Relaxed crystal structures

Sc6MgRu5 (Immm), relaxed in r2SCAN:
{"group": "Immm", "cell": {"a": 4.6, "b": 6.529, "c": 13.612}, "sites": [["Sc", "4g", 0, 0.2708, 0], ["Sc", "8l", 0, 0.2389, 0.3257], ["Mg", "2b", 0, 0.5, 0.5], ["Ru", "2c", 0.5, 0.5, 0], ["Ru", "4i", 0, 0, 0.1605], ["Ru", "4j", 0.5, 0, 0.3325]]}

NaLi6Au5 (Immm), relaxed in r2SCAN:
{"group": "Immm", "cell": {"a": 4.458, "b": 6.303, "c": 13.379}, "sites": [["Na", "2a", 0, 0, 0], ["Li", "4h", 0, 0.2278, 0.5], ["Li", "8l", 0, 0.262, 0.1775], ["Au", "2d", 0.5, 0, 0.5], ["Au", "4i", 0, 0, 0.3354], ["Au", "4j", 0.5, 0, 0.1586]]}

Nb6Mo5Os (Immm), relaxed in r2SCAN:
{"group": "Immm", "cell": {"a": 4.539, "b": 6.42, "c": 13.629}, "sites": [["Nb", "4g", 0, 0.25, 0], ["Nb", "8l", 0, 0.25, 0.3338], ["Mo", "2b", 0, 0.5, 0.5], ["Mo", "4i", 0, 0, 0.1669], ["Mo", "4j", 0.5, 0, 0.3348], ["Os", "2c", 0.5, 0.5, 0]]}
